Crystal record: Sc3TlIn2Te6 (C2/m)

This crystal was built from ScInTe2 (R-3m; itself a constructed crystal) by replacing 33.3% of the In by Tl in an ordered pattern.

Method
r2SCAN: meta-GGA DFT (our DFT code), gave the structure
HSE06: hybrid DFT (our DFT code), relaxed for itself
PBEsol: plane-wave DFT (our DFT code), relaxed for itself

Computing times, on virtual CPUs of a shared AMD EPYC server
Method | k-points | One run
r2SCAN (our DFT code) | 5×5×4 | 72 s on 2 CPUs
r2SCAN (VASP) | 5×5×4 | not given
PBEsol (our DFT code) | 5×5×4 | 77 s on 1 CPU
MS2 (VASP) | 5×5×4 | not given
HSE06 (our DFT code) | 5×5×4 | 87 s on 8 CPUs
One run is the wall time to compute the 12-atom cell from scratch, at fixed geometry with those k-points, plus any analysis of its bands, orbitals and charges, which differs between methods.

Spin-orbit coupling is left out of the properties listed below, though the crystal holds Te and Tl.

Structure
data_Sc3TlIn2Te6
_symmetry_space_group_name_H-M 'C2/m'
_symmetry_Int_Tables_number 12
_cell_length_a 7.348
_cell_length_b 12.726
_cell_length_c 8.375
_cell_angle_alpha 90
_cell_angle_beta 107
_cell_angle_gamma 90
loop_
_atom_site_label
_atom_site_fract_x
_atom_site_fract_y
_atom_site_fract_z
Sc1 0 0 0
Sc2 0 0.3338 0
Tl1 0 0.5 0.5
In1 0 0.1669 0.5
Te1 0.2344 0.1679 0.2068
Te2 0.738 0 0.2068

Sc has 6 Te at 2.94 to 2.96 Å; Tl has 6 Te at 3.41 Å; In has 6 Te at 3.38 to 3.39 Å.

Stability
At 0 K, r2SCAN finds no imaginary vibration at the zone centre.

Properties
Band gap (eV): r2SCAN gives 0.00, HSE06 gives 0.21, PBEsol gives 0.00
Formation energy (eV/atom): r2SCAN gives −1.036, HSE06 gives −1.039, PBEsol gives −0.858
Volume per atom (Å³): r2SCAN gives 31.21, HSE06 gives 31.31, PBEsol gives 29.37
Bulk modulus (GPa): HSE06 gives 34, PBEsol gives 38
Shear modulus (GPa): HSE06 gives 22, PBEsol gives 24
Debye temperature from elasticity (K): HSE06 gives 201, PBEsol gives 210

It has no band gap in r2SCAN. r2SCAN+SOC in our DFT code has no result, as its electronic state failed the program's own checks.